Relaxed structures from a DFT study of interstitial C near the interface of SiO2 on 4H-SiC(11-20)

They can include metastable forms and reference structures, such as a clean host or a free molecule. Learned potentials proposed many of the starting structures, and made any amorphous part.

A periodic cell (C81H4O57Si106, charge -4), relaxed in r2SCAN:
248
Lattice="10.6618 0 0 0 10.0772 0 0.455 0.5969 26.1351" pbc="T T T"
C 8.091 2.122 0.525
Si 2.796 0.167 0.639
C 2.821 2.087 0.594
C 4.54 7.079 0.64
C 6.406 9.538 0.624
Si 8.114 0.217 0.725
Si 4.565 5.195 0.717
C 10.041 7.235 0.713
Si 6.326 7.643 0.664
C 1.077 9.524 0.737
Si 1.024 2.649 0.794
Si 6.318 2.733 0.783
C 0.93 4.543 0.778
C 6.333 4.605 0.818
Si 9.92 5.365 0.785
Si 1.166 7.679 0.884
Si 9.026 2.741 2.145
Si 5.447 0.134 2.167
Si 0.138 0.184 2.219
Si 3.693 2.678 2.199
C 3.683 4.56 2.237
C 7.273 7.117 2.202
Si 3.737 7.732 2.247
Si 9.045 7.783 2.221
C 3.675 9.625 2.191
C 9.016 9.671 2.229
C 5.459 2.042 2.269
C 0.123 2.067 2.276
C 9.033 4.63 2.264
Si 1.91 5.175 2.291
Si 7.253 5.24 2.308
C 1.982 7.045 2.359
Si 2.802 0.175 3.736
C 8.143 2.102 3.724
Si 6.376 7.754 3.739
C 1.032 9.62 3.748
C 6.364 9.632 3.726
Si 8.129 0.211 3.777
C 2.802 2.069 3.754
Si 1.023 2.692 3.807
Si 6.361 2.695 3.791
C 1.023 4.572 3.82
C 6.362 4.585 3.809
Si 4.589 5.216 3.779
Si 9.918 5.227 3.803
C 4.616 7.106 3.764
C 9.918 7.123 3.76
Si 1.039 7.738 3.824
Si 0.151 0.16 5.303
Si 5.492 0.185 5.292
C 0.142 2.064 5.336
C 5.479 2.076 5.325
Si 3.703 2.695 5.302
Si 9.031 2.706 5.301
C 3.712 4.582 5.314
C 9.034 4.591 5.332
Si 1.935 5.218 5.335
Si 7.258 5.225 5.331
C 1.941 7.107 5.33
C 7.267 7.121 5.287
Si 3.714 7.739 5.293
Si 9.046 7.752 5.304
C 3.706 9.629 5.286
C 9.034 9.637 5.293
Si 2.825 0.184 6.841
Si 8.147 0.184 6.827
C 2.818 2.076 6.842
C 8.148 2.079 6.847
Si 4.606 5.223 6.847
C 4.607 7.115 6.819
C 9.935 7.116 6.834
Si 1.047 7.747 6.843
Si 6.382 7.748 6.834
C 1.05 9.631 6.841
C 6.376 9.629 6.824
Si 1.042 2.699 6.869
Si 6.373 2.701 6.863
C 1.053 4.587 6.869
C 6.38 4.59 6.869
Si 9.939 5.225 6.862
C 0.156 2.08 8.411
C 5.488 2.073 8.403
Si 3.71 2.698 8.382
Si 9.044 2.705 8.394
C 3.724 4.587 8.389
C 9.061 4.592 8.4
Si 1.948 5.221 8.401
Si 7.282 5.224 8.399
C 1.952 7.117 8.373
C 7.283 7.116 8.361
Si 3.733 7.743 8.361
Si 9.056 7.746 8.368
C 3.719 9.628 8.37
C 9.048 9.635 8.369
Si 5.492 10.248 8.372
Si 0.168 10.264 8.384
C 2.824 2.07 9.911
C 8.158 2.085 9.933
Si 6.383 2.701 9.946
C 1.069 4.589 9.947
C 6.405 4.591 9.941
Si 4.626 5.217 9.925
Si 9.956 5.226 9.938
C 4.63 7.109 9.879
C 9.962 7.12 9.891
Si 1.074 7.744 9.911
Si 6.403 7.746 9.893
C 1.055 9.633 9.913
C 6.388 9.635 9.912
Si 2.83 10.252 9.906
Si 8.166 10.267 9.912
Si 1.049 2.702 9.958
Si 3.713 2.691 11.441
C 1.978 7.111 11.432
C 7.328 7.12 11.418
Si 3.75 7.725 11.408
Si 9.099 7.754 11.431
C 3.728 9.616 11.447
C 9.052 9.643 11.436
C 5.491 2.084 11.492
C 10.817 2.092 11.512
Si 9.046 2.71 11.487
C 3.744 4.574 11.465
C 9.085 4.596 11.489
Si 1.97 5.22 11.488
Si 7.309 5.222 11.476
Si 5.491 10.269 11.456
Si 10.827 10.269 11.456
C 2.779 2.045 12.913
C 4.713 7.047 12.867
C 10.002 7.123 12.949
Si 6.448 7.753 12.937
C 8.149 2.094 13.017
C 6.44 4.589 13.04
Si 4.657 5.17 13.007
Si 9.99 5.24 13.046
Si 1.121 7.75 12.982
C 1.052 9.624 12.971
C 6.367 9.646 12.976
Si 2.81 10.242 12.982
Si 8.141 10.273 12.974
Si 1.051 2.729 13.083
Si 6.399 2.705 13.054
C 1.124 4.628 13.063
Si 3.613 2.599 14.435
Si 3.909 7.686 14.357
C 9.042 9.576 14.414
Si 9.043 2.77 14.545
Si 7.359 5.309 14.543
C 2.14 7.199 14.478
C 7.327 7.17 14.484
Si 9.088 7.745 14.456
C 3.781 9.527 14.459
Si 10.752 10.229 14.478
C 5.402 2.046 14.566
C 10.776 2.037 14.588
C 3.775 4.503 14.585
C 9.108 4.658 14.622
Si 2.036 5.324 14.611
Si 5.506 10.229 14.565
H 8.576 9.925 15.343
H 2.908 2.092 15.628
O 9.892 7.083 15.716
O 4.811 7.249 15.684
O 3.168 9.44 15.806
O 0.687 9.459 15.775
O 6.24 9.461 15.825
O 8.424 2.227 15.937
O 5.497 2.695 15.888
O 1.058 5.044 15.874
O 6.45 5.025 15.879
Si 6.341 7.813 15.936
Si 1.867 8.38 15.927
O 0.337 2.372 15.999
Si 5.014 4.285 15.995
Si 10.145 5.481 16.15
Si 9.683 1.653 16.998
O 1.774 7.532 17.258
O 4.342 4.575 17.429
O 6.962 7.429 17.385
C 10.201 6.078 18.101
O 9.629 2.814 18.259
Si 1.174 7.352 18.796
O 9.304 5.967 18.886
Si 6.879 8.043 18.895
O 5.372 8.633 18.929
Si 4.484 4.232 18.995
O 10.831 8.617 19.107
O 8.121 9.055 19.107
O 3.925 2.757 19.285
O 6.047 4.286 19.375
O 2.723 7.92 19.412
O 3.596 10.331 19.536
Si 9.337 2.33 19.759
Si 3.989 8.792 19.77
Si 9.57 9.293 19.821
O 3.672 5.292 19.883
O 9.734 0.796 20.031
O 1.185 6.22 20.047
Si 3.243 1.636 20.205
O 7.777 2.487 20.193
O 6.988 7.04 20.15
O 1.655 1.883 20.289
Si 6.837 3.691 20.655
O 10.177 3.208 20.846
Si 2.414 5.605 20.866
O 4.412 8.542 21.334
O 9.586 8.715 21.346
Si 0.991 2.882 21.37
O 7.666 4.864 21.372
O 1.885 4.215 21.512
Si 7.122 6.358 21.595
O 5.745 3.223 21.738
O 3.71 1.664 21.757
O 2.998 6.467 22.12
O 5.645 6.374 22.272
Si 4.341 7.33 22.393
Si 4.942 2.178 22.64
O 8.146 7.036 22.646
Si 8.947 8.431 22.772
O 0.998 2.199 22.862
O 5.861 0.922 23.002
O 7.9 9.568 23.208
Si 7.145 0.694 23.947
O 8.048 2.046 23.922
O 4.36 7.94 23.889
O 10.108 8.331 23.916
O 4.467 2.882 24.006
O 10.037 3.753 24.061
Si 0.845 3.094 24.197
O 2.194 4.006 24.367
O 7.592 4.576 24.433
Si 8.63 3.309 24.755
Si 3.623 3.659 25.128
Si 3.947 8.361 25.378
Si 10.294 8.993 25.377
O 6.454 10.541 25.41
O 4.315 5.087 25.522
Si 7.762 5.802 25.514
O 7.438 7.419 25.458
O 0.969 9.954 25.493
O 3.86 9.997 25.486
O 9.147 10.134 25.527
O 0.742 2.449 25.68
H 5.999 2.923 25.743
O 9.374 5.654 25.681
O 2.461 7.743 25.698
H 1.916 5.531 26.045

A periodic cell (C81H4O57Si106, charge -2), relaxed in r2SCAN:
248
Lattice="10.6618 0 0 0 10.0772 0 0.455 0.5969 26.1351" pbc="T T T"
C 8.107 2.138 0.521
Si 2.81 0.178 0.617
C 2.829 2.102 0.579
C 6.419 9.547 0.611
Si 8.122 0.236 0.712
Si 4.575 5.213 0.722
C 4.552 7.1 0.656
C 10.052 7.245 0.728
Si 6.342 7.65 0.655
C 1.091 9.534 0.748
Si 1.023 2.652 0.755
Si 6.335 2.748 0.766
C 0.935 4.55 0.77
C 6.339 4.62 0.812
Si 9.924 5.375 0.78
Si 1.176 7.69 0.881
Si 9.025 2.747 2.131
Si 0.131 0.188 2.216
Si 5.454 0.165 2.16
C 0.125 2.071 2.25
Si 3.702 2.685 2.181
C 3.688 4.569 2.237
C 7.271 7.127 2.213
Si 3.722 7.73 2.247
Si 9.048 7.789 2.226
C 3.68 9.633 2.189
C 9.018 9.676 2.225
C 5.467 2.054 2.252
C 9.033 4.637 2.26
Si 1.913 5.177 2.282
Si 7.254 5.241 2.304
C 1.983 7.048 2.364
Si 2.807 0.178 3.743
C 2.802 2.069 3.734
C 8.142 2.099 3.714
C 6.362 9.628 3.722
Si 8.133 0.206 3.759
Si 1.02 2.691 3.786
Si 6.358 2.694 3.779
C 1.022 4.572 3.809
C 6.356 4.583 3.806
Si 4.583 5.209 3.781
Si 9.914 5.224 3.801
C 4.612 7.11 3.771
C 9.915 7.125 3.775
Si 1.036 7.729 3.82
Si 6.381 7.744 3.761
C 1.033 9.619 3.754
Si 0.14 0.171 5.304
Si 5.472 0.173 5.284
C 0.137 2.062 5.313
C 5.473 2.065 5.309
Si 3.693 2.688 5.289
Si 9.025 2.699 5.289
C 3.696 4.578 5.313
C 9.025 4.585 5.324
Si 1.919 5.206 5.336
Si 7.248 5.212 5.334
C 1.922 7.102 5.341
C 7.254 7.11 5.305
Si 3.701 7.728 5.309
Si 9.027 7.738 5.314
C 3.694 9.617 5.287
C 9.021 9.629 5.295
Si 2.806 0.166 6.837
Si 8.136 0.173 6.838
C 2.806 2.06 6.826
C 8.136 2.066 6.83
C 4.587 7.099 6.839
C 9.915 7.104 6.849
Si 6.362 7.726 6.845
C 1.028 9.613 6.842
C 6.358 9.614 6.827
Si 1.026 2.686 6.855
Si 6.36 2.686 6.854
C 1.031 4.573 6.864
C 6.362 4.575 6.864
Si 4.586 5.204 6.855
Si 9.917 5.205 6.863
Si 1.031 7.725 6.868
C 5.47 2.056 8.387
C 10.799 2.058 8.39
Si 3.691 2.679 8.375
Si 9.024 2.686 8.383
C 3.697 4.566 8.388
C 9.033 4.573 8.392
Si 1.919 5.197 8.405
Si 7.256 5.199 8.402
C 1.921 7.094 8.396
C 7.252 7.096 8.378
Si 3.698 7.716 8.379
Si 9.028 7.721 8.392
C 3.693 9.605 8.373
C 9.021 9.611 8.375
Si 5.469 10.238 8.379
Si 10.799 10.242 8.385
C 2.799 2.044 9.897
C 8.132 2.053 9.917
Si 1.023 2.678 9.939
Si 6.356 2.676 9.938
C 1.038 4.564 9.941
C 6.369 4.564 9.937
Si 4.591 5.188 9.934
Si 9.922 5.194 9.938
C 4.593 7.084 9.902
C 9.923 7.091 9.922
Si 1.034 7.713 9.937
Si 6.37 7.714 9.92
C 1.021 9.605 9.919
C 6.353 9.605 9.916
Si 2.799 10.23 9.918
Si 8.131 10.235 9.92
Si 3.684 2.663 11.433
C 7.28 7.087 11.446
Si 3.706 7.692 11.44
C 5.46 2.049 11.477
C 10.784 2.059 11.483
Si 9.014 2.678 11.465
C 3.703 4.545 11.466
C 9.043 4.563 11.472
Si 1.93 5.189 11.491
Si 7.266 5.187 11.48
C 1.932 7.08 11.462
Si 9.055 7.712 11.472
C 3.685 9.583 11.454
C 9.012 9.602 11.45
Si 5.45 10.235 11.459
Si 10.789 10.237 11.464
C 2.753 2.01 12.902
C 4.646 7.016 12.913
C 8.097 2.032 12.989
Si 1.033 2.702 13.028
Si 6.349 2.672 13.044
C 6.383 4.552 13.034
Si 4.596 5.137 13.022
Si 9.946 5.194 13.031
C 9.954 7.082 13.011
Si 1.074 7.707 13.022
Si 6.387 7.715 12.967
C 1.01 9.579 12.983
C 6.307 9.609 12.989
Si 2.768 10.208 12.993
Si 8.088 10.213 12.989
C 1.082 4.596 13.056
Si 3.573 2.572 14.436
Si 9.009 2.705 14.448
Si 3.85 7.653 14.421
C 10.758 1.992 14.495
Si 7.304 5.266 14.527
C 7.267 7.133 14.506
Si 9.032 7.674 14.546
C 3.716 9.497 14.493
C 8.99 9.527 14.45
Si 10.697 10.189 14.462
C 5.365 2.02 14.563
C 3.716 4.472 14.596
C 9.045 4.584 14.559
Si 1.953 5.286 14.637
C 2.067 7.176 14.559
Si 5.449 10.201 14.584
H 8.527 9.924 15.36
H 2.896 2.035 15.628
O 4.768 7.244 15.748
O 3.066 9.441 15.828
O 6.202 9.446 15.834
O 0.569 9.473 15.826
O 8.559 2.14 15.919
O 0.469 2.312 15.886
O 5.484 2.676 15.877
O 0.921 5.015 15.854
O 6.419 4.999 15.877
O 9.714 6.946 15.87
Si 4.981 4.264 15.994
Si 6.311 7.798 15.978
Si 1.762 8.392 15.982
Si 9.969 5.308 16.14
Si 9.841 2.577 16.908
O 4.323 4.614 17.409
O 6.978 7.487 17.425
O 1.592 7.65 17.397
C 9.663 4.26 17.557
O 9.756 1.694 18.242
O 8.974 4.073 18.713
Si 7.167 8.162 18.906
Si 4.49 4.413 18.995
Si 1.597 7.936 18.995
O 8.526 9.031 18.974
O 5.787 8.986 19.1
O 3.161 8.247 19.263
O 0.52 9.09 19.323
O 3.898 2.99 19.386
O 6.038 4.478 19.4
O 3.892 0.52 19.628
Si 9.247 2.427 19.656
O 3.66 5.537 19.78
O 1.304 6.638 19.94
Si 4.376 9.102 19.856
Si 9.739 9.505 19.985
O 7.666 2.485 20.135
O 7.251 7.128 20.139
Si 3.294 1.826 20.285
O 1.694 1.954 20.271
O 9.566 0.929 20.463
Si 6.846 3.76 20.614
O 10.176 3.307 20.706
Si 2.412 5.79 20.777
Si 0.959 3.006 21.263
O 1.795 4.412 21.333
O 7.719 4.891 21.362
O 9.681 8.627 21.36
O 4.561 8.706 21.416
Si 7.211 6.393 21.571
O 5.76 3.325 21.735
O 3.682 1.836 21.855
O 3.028 6.628 22.038
O 5.689 6.441 22.154
Si 4.413 7.409 22.369
Si 4.995 2.278 22.658
O 8.175 7.042 22.699
O 1.007 2.358 22.77
Si 8.991 8.434 22.782
O 5.891 0.989 22.984
O 7.938 9.585 23.187
Si 7.171 0.709 23.921
O 8.085 2.052 23.937
O 4.417 7.919 23.906
O 10.142 8.337 23.937
O 4.56 2.952 24.054
Si 0.863 3.167 24.146
O 10.047 3.818 24.068
O 2.229 4.057 24.342
O 7.593 4.587 24.436
Si 8.649 3.331 24.741
Si 3.64 3.701 25.121
Si 3.966 8.368 25.373
Si 10.31 9.005 25.387
O 6.468 10.527 25.391
O 4.313 5.13 25.538
Si 7.767 5.82 25.5
O 7.442 7.441 25.459
O 0.984 9.969 25.517
O 3.874 10.007 25.479
O 9.165 10.142 25.533
O 0.774 2.47 25.617
H 6.02 2.917 25.736
O 9.376 5.686 25.68
O 2.478 7.758 25.7
H 1.915 5.545 26.035

A periodic cell (C81H4O57Si106, charge -1, net moment 1 μB), relaxed in r2SCAN:
248
Lattice="10.6618 0 0 0 10.0772 0 0.455 0.5969 26.1351" pbc="T T T"
C 8.108 2.136 0.522
Si 2.81 0.178 0.615
C 2.832 2.101 0.578
C 6.422 9.544 0.614
Si 8.124 0.234 0.71
Si 4.577 5.213 0.719
C 4.556 7.101 0.656
C 10.056 7.243 0.73
Si 6.347 7.647 0.654
Si 1.025 2.652 0.757
Si 6.335 2.746 0.763
C 0.936 4.55 0.776
C 6.341 4.618 0.812
Si 9.925 5.374 0.78
C 1.092 9.533 0.751
Si 1.18 7.689 0.879
Si 9.025 2.746 2.13
Si 0.13 0.188 2.217
Si 5.454 0.167 2.16
Si 3.702 2.685 2.178
C 3.689 4.569 2.238
C 7.275 7.126 2.215
Si 3.724 7.73 2.245
Si 9.053 7.789 2.225
C 3.68 9.634 2.192
C 9.019 9.675 2.226
C 0.125 2.072 2.253
C 5.467 2.055 2.253
C 9.032 4.637 2.264
Si 1.916 5.179 2.283
Si 7.254 5.241 2.302
C 1.987 7.049 2.365
Si 2.806 0.179 3.743
C 2.799 2.072 3.734
C 8.139 2.1 3.715
C 6.362 9.628 3.722
Si 8.133 0.207 3.755
Si 1.017 2.692 3.787
Si 6.356 2.694 3.778
C 1.022 4.573 3.813
C 6.355 4.585 3.809
Si 4.583 5.211 3.78
Si 9.915 5.225 3.803
C 4.617 7.111 3.77
C 9.92 7.127 3.777
Si 1.041 7.731 3.818
Si 6.385 7.744 3.76
C 1.033 9.621 3.757
Si 0.139 0.175 5.303
Si 5.47 0.174 5.282
C 0.134 2.066 5.317
C 5.469 2.067 5.31
Si 3.69 2.69 5.288
Si 9.022 2.7 5.288
C 3.693 4.58 5.314
C 9.024 4.588 5.328
Si 1.918 5.209 5.337
Si 7.248 5.215 5.334
C 1.927 7.105 5.343
C 7.258 7.112 5.306
Si 3.705 7.731 5.306
Si 9.03 7.741 5.313
C 3.694 9.62 5.287
C 9.019 9.632 5.295
Si 2.804 0.169 6.834
Si 8.133 0.175 6.838
C 2.801 2.064 6.827
C 8.132 2.07 6.83
C 4.59 7.103 6.839
C 9.919 7.108 6.85
Si 6.365 7.73 6.843
C 1.026 9.617 6.842
C 6.357 9.618 6.827
Si 1.023 2.688 6.857
Si 6.354 2.689 6.853
C 1.028 4.577 6.868
C 6.359 4.579 6.864
Si 4.584 5.207 6.855
Si 9.915 5.212 6.864
Si 1.035 7.729 6.868
C 5.465 2.061 8.388
C 10.794 2.062 8.393
Si 3.687 2.682 8.374
Si 9.018 2.688 8.382
C 3.695 4.572 8.39
C 9.027 4.576 8.395
Si 1.919 5.203 8.408
Si 7.251 5.206 8.401
C 1.924 7.099 8.397
C 7.255 7.101 8.379
Si 3.7 7.721 8.379
Si 9.03 7.726 8.389
C 3.69 9.61 8.372
C 9.019 9.616 8.374
Si 5.466 10.243 8.377
Si 10.796 10.245 8.385
C 2.793 2.051 9.897
C 8.125 2.059 9.914
Si 1.018 2.681 9.942
Si 6.35 2.681 9.938
C 1.033 4.569 9.944
C 6.365 4.57 9.937
Si 4.588 5.196 9.934
Si 9.919 5.201 9.939
C 4.595 7.09 9.902
C 9.925 7.097 9.92
Si 1.036 7.72 9.936
Si 6.37 7.721 9.919
C 1.018 9.611 9.919
C 6.35 9.611 9.914
Si 2.796 10.234 9.917
Si 8.128 10.24 9.916
Si 3.677 2.669 11.434
C 7.279 7.094 11.445
Si 3.706 7.7 11.439
C 9.008 9.609 11.446
C 5.452 2.057 11.476
C 10.779 2.066 11.488
Si 9.007 2.682 11.46
C 3.698 4.551 11.465
C 9.037 4.569 11.474
Si 1.929 5.197 11.491
Si 7.259 5.196 11.48
C 1.933 7.088 11.462
Si 9.053 7.72 11.467
C 3.682 9.59 11.452
Si 5.445 10.241 11.457
Si 10.786 10.243 11.463
C 2.747 2.018 12.904
C 4.644 7.024 12.912
C 8.088 2.039 12.977
Si 1.029 2.708 13.034
Si 6.338 2.679 13.041
C 6.378 4.56 13.031
Si 4.592 5.146 13.022
Si 9.944 5.206 13.025
C 9.953 7.091 13.005
Si 1.074 7.715 13.021
Si 6.383 7.723 12.966
C 1.006 9.587 12.983
C 6.302 9.617 12.986
Si 2.765 10.215 12.992
Si 8.082 10.22 12.982
C 1.078 4.604 13.059
Si 3.568 2.579 14.439
Si 8.994 2.706 14.435
Si 3.85 7.662 14.421
C 8.985 9.538 14.443
C 10.742 1.997 14.502
Si 7.294 5.278 14.526
C 7.264 7.142 14.505
Si 9.024 7.69 14.53
C 3.714 9.506 14.492
Si 10.693 10.193 14.464
C 5.359 2.028 14.564
C 3.71 4.48 14.597
C 9.037 4.588 14.553
Si 1.956 5.3 14.64
C 2.066 7.185 14.556
Si 5.446 10.209 14.586
H 8.515 9.926 15.353
H 2.881 2.045 15.627
O 4.767 7.252 15.747
O 9.72 6.966 15.85
O 0.564 9.478 15.828
O 3.062 9.451 15.825
O 6.203 9.454 15.833
O 8.511 2.14 15.898
O 0.42 2.319 15.9
O 5.474 2.683 15.877
O 0.919 5.029 15.857
O 6.415 5.003 15.875
Si 4.974 4.272 15.998
Si 6.308 7.807 15.982
Si 1.761 8.4 15.982
Si 9.966 5.335 16.098
Si 9.771 2.567 16.9
O 4.32 4.622 17.414
O 6.977 7.49 17.426
O 1.593 7.645 17.39
C 9.566 4.275 17.511
O 9.74 1.725 18.256
O 9.106 4.2 18.747
Si 7.172 8.157 18.912
Si 4.504 4.387 18.996
Si 1.626 7.907 18.992
O 8.55 9 18.975
O 5.805 9.006 19.104
O 3.197 8.188 19.248
O 0.55 9.061 19.339
O 3.935 2.946 19.356
O 6.059 4.457 19.381
O 3.839 0.477 19.616
Si 9.283 2.365 19.718
O 3.676 5.486 19.814
O 1.321 6.601 19.921
Si 4.384 9.081 19.85
Si 9.762 9.448 19.995
O 7.696 2.492 20.097
O 7.239 7.125 20.146
Si 3.299 1.808 20.269
O 1.701 1.974 20.263
O 9.591 0.878 20.473
Si 6.862 3.752 20.605
O 10.176 3.27 20.756
Si 2.421 5.774 20.79
Si 0.978 2.996 21.291
O 1.787 4.411 21.364
O 7.727 4.885 21.356
O 9.69 8.58 21.369
O 4.574 8.693 21.411
Si 7.206 6.383 21.576
O 5.786 3.293 21.72
O 3.695 1.826 21.836
O 3.025 6.631 22.04
O 5.683 6.42 22.157
Si 4.417 7.402 22.37
Si 5.002 2.265 22.651
O 8.162 7.03 22.713
O 1.031 2.334 22.789
Si 8.99 8.415 22.792
O 5.889 0.974 22.991
O 7.948 9.58 23.183
Si 7.173 0.698 23.922
O 8.082 2.044 23.939
O 4.423 7.918 23.905
O 10.142 8.324 23.946
O 4.559 2.956 24.038
O 10.05 3.803 24.062
Si 0.866 3.157 24.155
O 2.226 4.055 24.352
O 7.594 4.581 24.436
Si 8.65 3.325 24.737
Si 3.645 3.698 25.115
Si 3.97 8.368 25.37
Si 10.312 9.001 25.389
O 6.469 10.515 25.394
O 4.316 5.127 25.538
Si 7.771 5.816 25.498
O 7.45 7.438 25.462
O 0.985 9.969 25.522
O 3.877 10.007 25.48
O 9.166 10.138 25.534
O 0.77 2.467 25.628
H 6.018 2.908 25.737
O 9.379 5.676 25.682
O 2.483 7.757 25.701
H 1.917 5.545 26.041

A periodic cell (C81H4O57Si106), relaxed in r2SCAN:
248
Lattice="10.6618 0 0 0 10.0772 0 0.455 0.5969 26.1351" pbc="T T T"
C 8.102 2.126 0.521
Si 2.803 0.171 0.629
C 2.824 2.092 0.592
C 6.419 9.53 0.618
Si 8.12 0.223 0.713
Si 4.572 5.201 0.721
C 4.553 7.091 0.66
C 10.049 7.234 0.732
Si 6.345 7.634 0.66
Si 1.021 2.648 0.781
Si 6.329 2.735 0.768
C 0.933 4.543 0.784
C 6.337 4.607 0.814
Si 9.922 5.363 0.784
C 1.086 9.526 0.76
Si 1.174 7.681 0.888
Si 9.02 2.739 2.138
Si 0.125 0.181 2.227
Si 5.448 0.158 2.164
Si 3.698 2.679 2.189
C 3.685 4.562 2.24
C 7.27 7.116 2.218
Si 9.046 7.78 2.23
C 3.675 9.626 2.199
C 9.014 9.667 2.227
C 5.462 2.047 2.256
C 0.118 2.065 2.268
C 9.027 4.63 2.267
Si 1.912 5.173 2.292
Si 7.249 5.232 2.308
Si 3.719 7.722 2.252
C 1.982 7.042 2.371
C 2.793 2.066 3.741
C 8.132 2.094 3.719
C 6.357 9.622 3.725
Si 2.8 0.173 3.751
Si 8.127 0.201 3.759
Si 1.011 2.687 3.799
Si 6.35 2.688 3.783
C 1.016 4.568 3.82
C 6.349 4.578 3.812
Si 4.577 5.205 3.784
Si 9.91 5.219 3.806
C 4.611 7.105 3.775
C 9.915 7.121 3.78
Si 1.035 7.725 3.824
Si 6.379 7.738 3.764
C 1.027 9.615 3.765
Si 0.132 0.171 5.311
Si 5.463 0.169 5.286
C 0.127 2.062 5.327
C 5.462 2.062 5.314
Si 3.684 2.686 5.295
Si 9.015 2.696 5.293
C 3.687 4.576 5.318
C 9.018 4.583 5.33
Si 1.912 5.206 5.342
Si 7.242 5.21 5.336
C 1.921 7.101 5.348
C 7.252 7.107 5.308
Si 3.699 7.726 5.31
Si 9.023 7.737 5.315
C 3.688 9.615 5.293
C 9.012 9.628 5.299
Si 2.797 0.167 6.838
Si 8.126 0.172 6.841
C 2.794 2.061 6.834
C 8.124 2.066 6.836
C 4.583 7.1 6.843
Si 6.358 7.727 6.844
C 6.35 9.615 6.831
Si 1.016 2.686 6.865
Si 6.347 2.686 6.856
C 1.022 4.574 6.874
C 6.352 4.575 6.866
Si 4.577 5.205 6.857
Si 9.909 5.209 6.863
C 9.912 7.106 6.851
Si 1.027 7.727 6.87
C 1.019 9.615 6.851
C 5.457 2.059 8.393
C 10.786 2.062 8.405
Si 3.679 2.681 8.378
Si 9.011 2.687 8.385
C 3.688 4.57 8.393
C 9.019 4.574 8.392
Si 1.913 5.203 8.41
Si 7.244 5.204 8.399
C 1.917 7.099 8.4
C 7.248 7.1 8.38
Si 3.693 7.721 8.378
Si 9.022 7.726 8.387
C 3.682 9.609 8.377
C 9.011 9.615 8.38
Si 5.458 10.242 8.378
Si 10.788 10.245 8.393
C 2.784 2.051 9.905
C 8.116 2.059 9.923
Si 6.341 2.68 9.94
C 1.026 4.57 9.95
C 6.357 4.569 9.937
Si 4.581 5.197 9.931
Si 9.913 5.202 9.927
C 4.587 7.09 9.902
C 9.918 7.097 9.918
Si 1.028 7.722 9.934
Si 6.362 7.72 9.916
C 1.01 9.614 9.933
C 6.343 9.61 9.919
Si 2.788 10.235 9.919
Si 8.12 10.241 9.919
Si 1.01 2.683 9.952
Si 3.664 2.67 11.439
C 7.275 7.094 11.443
Si 3.698 7.703 11.431
C 5.439 2.056 11.482
C 10.77 2.07 11.51
Si 8.999 2.682 11.462
C 3.691 4.552 11.467
C 9.032 4.57 11.459
Si 1.924 5.2 11.49
Si 7.254 5.197 11.469
C 1.924 7.093 11.463
Si 9.046 7.725 11.457
C 3.673 9.593 11.456
C 9.003 9.611 11.454
Si 5.438 10.241 11.458
Si 10.778 10.248 11.478
C 2.733 2.024 12.92
C 4.642 7.023 12.902
C 8.074 2.028 12.989
Si 6.324 2.675 13.04
C 6.371 4.557 13.023
Si 4.591 5.146 13.012
Si 9.945 5.223 12.985
C 9.949 7.103 12.995
Si 1.066 7.73 13.014
Si 6.376 7.725 12.955
C 0.994 9.606 13.015
C 6.299 9.616 12.99
Si 2.76 10.221 12.992
Si 8.079 10.209 12.989
Si 1.013 2.711 13.062
C 1.076 4.609 13.068
Si 3.563 2.582 14.447
Si 8.961 2.721 14.427
Si 3.848 7.664 14.4
C 9.03 4.598 14.475
Si 7.287 5.282 14.498
C 7.25 7.143 14.501
C 2.065 7.19 14.536
Si 9.014 7.671 14.523
C 3.716 9.508 14.481
C 8.979 9.534 14.471
Si 10.687 10.197 14.518
C 5.352 2.026 14.572
C 10.712 2.015 14.575
C 3.721 4.487 14.603
Si 1.98 5.309 14.628
Si 5.443 10.207 14.584
H 8.488 9.911 15.376
H 2.869 2.065 15.642
O 4.747 7.245 15.738
O 9.687 6.869 15.822
O 6.191 9.448 15.842
O 3.05 9.471 15.805
O 5.47 2.681 15.887
O 0.982 5.039 15.888
O 6.441 4.992 15.873
O 0.548 9.441 15.874
O 0.363 2.391 15.975
O 8.46 2.378 15.974
Si 4.989 4.274 15.998
Si 10.012 5.235 16.025
Si 6.285 7.799 15.971
Si 1.781 8.392 15.958
Si 9.723 3.01 16.834
O 1.702 7.581 17.343
O 4.365 4.61 17.441
O 6.915 7.462 17.438
C 9.923 5.754 18.16
O 9.709 2.579 18.363
Si 1.782 7.771 18.939
Si 7.154 8.124 18.912
O 8.626 8.82 18.936
Si 4.579 4.263 18.995
O 9.392 5.553 19.14
O 5.876 9.102 19.139
O 3.361 8.012 19.209
O 4.027 2.792 19.284
O 0.661 8.879 19.325
O 6.149 4.308 19.355
O 3.671 10.415 19.62
O 1.458 6.455 19.84
Si 9.343 2.242 19.893
O 3.793 5.294 19.936
Si 4.426 9.034 19.851
Si 9.86 9.238 19.923
O 9.754 0.733 20.177
Si 3.299 1.743 20.241
O 7.784 2.464 20.208
O 7.153 7.098 20.155
O 1.713 2.029 20.255
Si 6.873 3.703 20.676
Si 2.511 5.697 20.824
O 10.174 3.215 20.871
Si 1.022 2.983 21.362
O 1.78 4.408 21.447
O 7.722 4.877 21.367
O 9.737 8.557 21.374
O 4.625 8.663 21.41
Si 7.184 6.373 21.602
O 3.715 1.771 21.8
O 5.781 3.257 21.754
O 3.048 6.631 22.035
O 5.685 6.388 22.217
Si 4.433 7.397 22.4
Si 4.986 2.212 22.673
O 8.174 7.034 22.691
O 1.065 2.282 22.83
Si 9.009 8.409 22.799
O 5.892 0.934 22.993
O 7.982 9.599 23.137
Si 7.184 0.68 23.93
O 8.07 2.042 23.929
O 4.419 7.934 23.916
O 10.152 8.318 23.949
O 4.517 2.907 24.04
O 10.049 3.766 24.047
Si 0.866 3.133 24.189
O 2.218 4.041 24.366
O 7.598 4.575 24.431
Si 8.647 3.314 24.747
Si 3.637 3.679 25.134
Si 3.965 8.37 25.389
Si 10.309 8.995 25.402
O 6.473 10.485 25.388
O 4.322 5.106 25.533
Si 7.771 5.803 25.507
O 7.451 7.426 25.461
O 0.974 9.969 25.531
O 3.874 10.008 25.489
O 9.152 10.127 25.525
O 0.757 2.457 25.657
H 6.014 2.897 25.737
O 9.382 5.656 25.68
O 2.477 7.756 25.704
H 1.916 5.535 26.05
